Relaxed structures from a DFT study of the reaction O-H* + Ru(EtCp)(dmpd) → O-Ru(dmpd)* + EtCpH (first ligand exchange; dmpd = 2,4-dimethylpentadienyl) on α-cristobalite SiO2(101) with 4.9 single silanols per nm²

They can include metastable forms and reference structures, such as a clean host or a free molecule. Learned potentials proposed many of the starting structures, and made any amorphous part.

A slab (C7H26O64RuSi32), relaxed in r2SCAN+rVV10 with the first 40 atoms held:
130
Lattice="12.8567 0 0 -2.0524 12.6918 0 0 0 27.5" pbc="T T F"
H 7.08 2.814 6
H 3.353 5.987 6
H -0.375 9.16 6
H 8.755 12.333 6
H 1.73 0.184 6.474
H 10.859 3.357 6.474
H 7.132 6.53 6.474
H 3.405 9.703 6.474
O 5.86 1.102 7.332
O 2.133 4.275 7.332
O 11.262 7.448 7.332
O 7.535 10.621 7.332
Si 6.589 2.542 7.355
Si 2.862 5.715 7.355
Si -0.866 8.888 7.355
Si 8.264 12.061 7.355
Si 2.254 0.295 7.843
O 9.267 0.518 7.773
Si 11.383 3.467 7.843
O 5.539 3.691 7.773
Si 7.656 6.64 7.843
O 1.812 6.864 7.773
Si 3.929 9.813 7.843
O 10.941 10.037 7.773
O 0 2.816 7.898
O 9.129 5.989 7.898
O 5.402 9.162 7.898
O 1.675 12.335 7.898
Si 5.232 0.017 8.345
O 2.383 1.84 8.29
Si 1.505 3.19 8.345
O 11.512 5.013 8.29
Si 10.634 6.363 8.345
O 7.785 8.186 8.29
Si 6.907 9.536 8.345
O 4.058 11.358 8.29
O 7.806 2.577 8.414
O 4.078 5.75 8.414
O 0.351 8.923 8.414
O 9.481 12.096 8.414
Si 9.103 1.718 8.862
O 10.407 2.674 8.862
Si 5.379 4.894 8.851
O 6.68 5.849 8.863
Si 1.652 8.065 8.853
O 2.952 9.021 8.862
Si 10.782 11.239 8.856
O -0.777 12.198 8.862
O 5.224 0.685 9.807
O 1.5 3.83 9.827
O 10.658 7.008 9.819
O 6.938 10.162 9.826
O 8.908 1.171 10.371
O 5.188 4.345 10.359
O 1.48 7.479 10.351
O 10.612 10.67 10.361
Si 4.528 0.499 11.244
O 9.118 5.409 11.237
Si 9.929 6.812 11.237
Si 6.196 10.038 11.248
O 1.633 11.803 11.247
O -0.041 2.253 11.269
Si 0.791 3.644 11.259
O 5.33 8.661 11.275
O 3.543 1.75 11.539
O 8.93 8.053 11.5
O 5.258 11.323 11.457
O -0.194 4.892 11.556
Si 9.303 1.403 11.929
Si 5.602 4.621 11.9
Si 1.876 7.773 11.895
Si 11.019 10.931 11.91
O 10.777 0.821 12.237
O 7.063 4.032 12.23
O 5.711 6.205 12.218
O 1.984 9.352 12.176
O -1.765 12.507 12.242
O 9.415 2.983 12.271
O 3.336 7.192 12.27
O -0.371 10.368 12.262
O 5.68 0.516 12.367
Si 12.33 1.197 12.408
O 1.933 3.658 12.407
Si 8.623 4.379 12.397
O 11.062 6.834 12.394
Si 4.889 7.581 12.397
O 7.341 9.989 12.402
Si 1.193 10.741 12.4
Si 3.285 2.824 12.723
Si -0.453 5.989 12.722
Si 8.68 9.127 12.69
Si 4.926 12.293 12.737
O 4.517 3.87 12.838
O 0.792 7.015 12.83
O 9.935 10.141 12.825
O 8.243 0.634 12.876
O 8.908 5.09 13.843
O -0.244 1.857 13.874
O 5.253 8.209 13.881
O 1.55 11.371 13.855
O 4.553 11.418 14
O 2.966 2.057 14.124
O -0.794 5.236 14.128
H 8.737 7.396 14.113
H 6.177 8.041 14.137
O 8.377 8.292 14.063
H 2.501 11.359 14.078
H 0.676 1.821 14.172
H 9.825 5.038 14.153
H 3.4 1.211 14.286
H -0.394 4.374 14.286
H 7.95 12.39 15.082
Ru 5.481 10.208 15.32
H 8.869 10.898 15.363
C 8.229 11.646 15.831
H 7.859 0.085 16.138
H 5.194 6.872 16.244
H 6.961 7.039 16.268
H 7.927 9.104 16.456
C 7.003 11.038 16.455
C 5.799 11.796 16.609
H 8.817 12.164 16.596
H 3.744 8.707 16.749
C 7.011 9.625 16.717
C 6.036 7.315 16.778
C 5.87 8.804 16.9
C 4.561 9.395 16.974
H 5.211 11.756 17.519
H 4.298 10.12 17.737
H 6.059 6.863 17.775

A slab (C7H26O64RuSi32), relaxed in r2SCAN+rVV10 with the first 40 atoms held:
130
Lattice="12.8567 0 0 -2.0524 12.6918 0 0 0 27.5" pbc="T T F"
H 7.08 2.814 6
H 3.353 5.987 6
H -0.375 9.16 6
H 8.755 12.333 6
H 1.73 0.184 6.474
H 10.859 3.357 6.474
H 7.132 6.53 6.474
H 3.405 9.703 6.474
O 5.86 1.102 7.332
O 2.133 4.275 7.332
O 11.262 7.448 7.332
O 7.535 10.621 7.332
Si 6.589 2.542 7.355
Si 2.862 5.715 7.355
Si -0.866 8.888 7.355
Si 8.264 12.061 7.355
Si 2.254 0.294 7.843
O 9.266 0.518 7.774
Si 11.383 3.467 7.843
O 5.539 3.691 7.774
Si 7.656 6.64 7.843
O 1.812 6.864 7.774
Si 3.929 9.813 7.843
O 10.942 10.037 7.774
O 0 2.816 7.898
O 9.129 5.989 7.898
O 5.402 9.162 7.898
O 1.675 12.335 7.898
Si 5.232 0.017 8.345
O 2.383 1.84 8.29
Si 1.505 3.19 8.345
O 11.512 5.013 8.29
Si 10.634 6.363 8.345
O 7.785 8.186 8.29
Si 6.907 9.536 8.345
O 4.058 11.358 8.29
O 7.806 2.577 8.414
O 4.078 5.75 8.414
O 0.351 8.923 8.414
O 9.48 12.096 8.414
Si 9.106 1.718 8.856
O 10.407 2.675 8.866
Si 5.378 4.894 8.857
O 6.681 5.847 8.864
Si 1.649 8.065 8.853
O 2.955 9.018 8.863
Si 10.781 11.237 8.855
O -0.778 12.197 8.862
O 5.23 0.673 9.818
O 1.515 3.834 9.822
O 10.643 6.999 9.828
O 6.949 10.185 9.817
O 1.45 7.491 10.349
O 10.598 10.654 10.35
O 8.921 1.144 10.36
O 5.193 4.35 10.37
O 5.469 8.521 11.211
Si 6.258 9.934 11.243
O 1.714 11.724 11.25
Si 4.544 0.442 11.258
O 0.039 2.2 11.257
Si 0.833 3.612 11.261
O 9.182 5.354 11.265
Si 9.968 6.772 11.269
O 5.226 11.143 11.543
O 3.558 1.671 11.605
O -0.179 4.831 11.581
O 8.953 7.986 11.597
Si 9.381 1.355 11.901
Si 5.642 4.565 11.913
Si 1.914 7.737 11.883
Si 11.084 10.874 11.884
O 3.386 7.115 12.129
O -0.312 10.266 12.149
O 10.853 0.766 12.181
O 7.11 3.956 12.185
O 2.05 9.295 12.242
O -1.68 12.45 12.229
O 9.465 2.92 12.281
O 5.757 6.131 12.306
O 5.747 0.48 12.354
Si 12.41 1.134 12.388
O 1.99 3.647 12.389
Si 8.663 4.315 12.403
O 11.123 6.801 12.403
Si 4.924 7.511 12.364
O 7.4 9.971 12.387
Si 1.237 10.693 12.438
Si -0.4 5.946 12.738
Si 8.733 9.117 12.739
Si 4.988 12.269 12.672
O 8.324 0.544 12.839
Si 3.309 2.784 12.759
O 0.865 6.946 12.833
O 10.004 10.108 12.826
O 4.584 3.781 12.853
O 5.13 8.271 13.803
O 1.52 11.351 13.845
O -0.186 1.788 13.859
O 8.915 4.982 13.87
H 4.737 10.51 14.06
O 4.609 11.472 14.071
H 0.737 1.769 14.155
O 2.927 2.093 14.175
H 9.831 4.957 14.18
O -0.743 5.215 14.156
H 6.031 8.237 14.154
O 8.375 8.405 14.162
H -0.313 4.373 14.337
H 8.775 7.548 14.343
H 3.435 1.321 14.498
H 6.254 1.706 15.182
Ru 2.726 12.062 15.269
H 8.084 0.36 15.811
C 5.556 1.224 15.868
H 0.105 12.358 16.064
H 4.792 1.904 16.228
C 3.131 0.01 16.405
C 7.624 0.014 16.737
C 6.136 0.221 16.706
H 3.154 1.059 16.677
H 0.493 10.12 16.777
H 5.843 11.659 16.888
C 1.852 11.738 17.117
C 3.263 11.939 17.333
H 2.035 9.613 17.488
C 1.277 10.398 17.481
H 8.057 0.599 17.554
H 3.792 11.095 17.769
H 0.825 10.445 18.477

A slab (C7H26O64RuSi32), relaxed in r2SCAN+rVV10 with the first 40 atoms held:
130
Lattice="12.8567 0 0 -2.0524 12.6918 0 0 0 27.5" pbc="T T F"
H 7.08 2.814 6
H 3.353 5.987 6
H -0.375 9.16 6
H 8.755 12.333 6
H 1.73 0.184 6.474
H 10.859 3.357 6.474
H 7.132 6.53 6.474
H 3.405 9.703 6.474
O 5.86 1.102 7.332
O 2.133 4.275 7.332
O 11.262 7.448 7.332
O 7.535 10.621 7.332
Si 6.589 2.542 7.355
Si 2.862 5.715 7.355
Si -0.866 8.888 7.355
Si 8.264 12.061 7.355
Si 2.254 0.294 7.843
O 9.266 0.518 7.774
Si 11.383 3.467 7.843
O 5.539 3.691 7.774
Si 7.656 6.64 7.843
O 1.812 6.864 7.774
Si 3.929 9.813 7.843
O 10.942 10.037 7.774
O 0 2.816 7.898
O 9.129 5.989 7.898
O 5.402 9.162 7.898
O 1.675 12.335 7.898
Si 5.232 0.017 8.345
O 2.383 1.84 8.29
Si 1.505 3.19 8.345
O 11.512 5.013 8.29
Si 10.634 6.363 8.345
O 7.785 8.186 8.29
Si 6.907 9.536 8.345
O 4.058 11.358 8.29
O 7.806 2.577 8.414
O 4.078 5.75 8.414
O 0.351 8.923 8.414
O 9.48 12.096 8.414
Si 9.105 1.719 8.851
O 10.407 2.675 8.864
Si 5.376 4.892 8.857
O 6.681 5.845 8.865
Si 1.648 8.066 8.853
O 2.955 9.016 8.865
Si 10.781 11.24 8.851
O -0.774 12.195 8.863
O 5.274 0.661 9.819
O 1.54 3.829 9.825
O 10.631 6.987 9.835
O 6.932 10.162 9.829
O 8.914 1.132 10.342
O 5.174 4.338 10.363
O 1.423 7.514 10.354
O 10.601 10.675 10.353
O 0.056 2.168 11.213
O 1.794 11.638 11.204
Si 4.61 0.376 11.253
Si 0.862 3.573 11.26
O 9.195 5.353 11.315
Si 9.988 6.767 11.298
O 5.495 8.492 11.27
Si 6.279 9.913 11.28
O 3.563 1.563 11.584
O -0.142 4.785 11.604
O 8.992 7.986 11.647
O 5.247 11.109 11.608
Si 9.386 1.339 11.876
Si 5.643 4.509 11.906
Si 1.931 7.685 11.882
Si 11.088 10.893 11.882
O 3.402 7.052 12.046
O 10.862 0.734 12.121
O 7.114 3.887 12.123
O -0.298 10.276 12.12
O 9.494 2.904 12.257
O 5.746 6.061 12.345
O 2.066 9.242 12.31
O -1.645 12.462 12.257
O 5.753 0.39 12.391
Si 12.403 1.131 12.355
O 2.016 3.546 12.396
Si 8.654 4.277 12.405
O 11.175 6.773 12.397
Si 4.93 7.452 12.384
O 7.439 9.937 12.402
Si 1.25 10.635 12.361
Si 3.339 2.679 12.735
O 8.343 0.551 12.826
O 4.601 3.684 12.837
Si -0.372 5.9 12.758
O 0.901 6.895 12.847
Si 8.784 9.122 12.795
O 10.043 10.132 12.843
Si 5.027 12.218 12.776
O -0.248 1.834 13.818
O 1.454 11.377 13.808
O 8.789 4.872 13.909
O 5.144 8.087 13.867
H 4.98 9.03 13.993
O 3.031 1.916 14.148
H 2.363 11.406 14.139
H 3.245 0.973 14.163
H 0.653 1.796 14.165
H -0.452 4.234 14.244
H 9.668 5.142 14.201
O -0.692 5.165 14.174
O 4.803 11.47 14.182
O 8.648 8.481 14.273
H 6.946 2.07 14.412
H 7.855 7.966 14.446
C 6.444 1.769 15.329
H 9.114 1.997 15.402
H 5.423 2.13 15.388
Ru 4.61 12.47 15.867
H 4.277 0.976 16.299
C 8.717 2.148 16.408
C 7.292 1.684 16.484
H 8.76 3.224 16.604
C 4.778 0.087 16.666
H 2.074 11.904 16.685
H 9.36 1.636 17.125
C 5.725 0.15 17.747
C 6.858 0.996 17.659
H 7.61 0.863 18.431
H 3.235 10.887 18.517
C 3.608 11.849 18.873
H 4.578 11.695 19.345
H 2.907 12.198 19.637
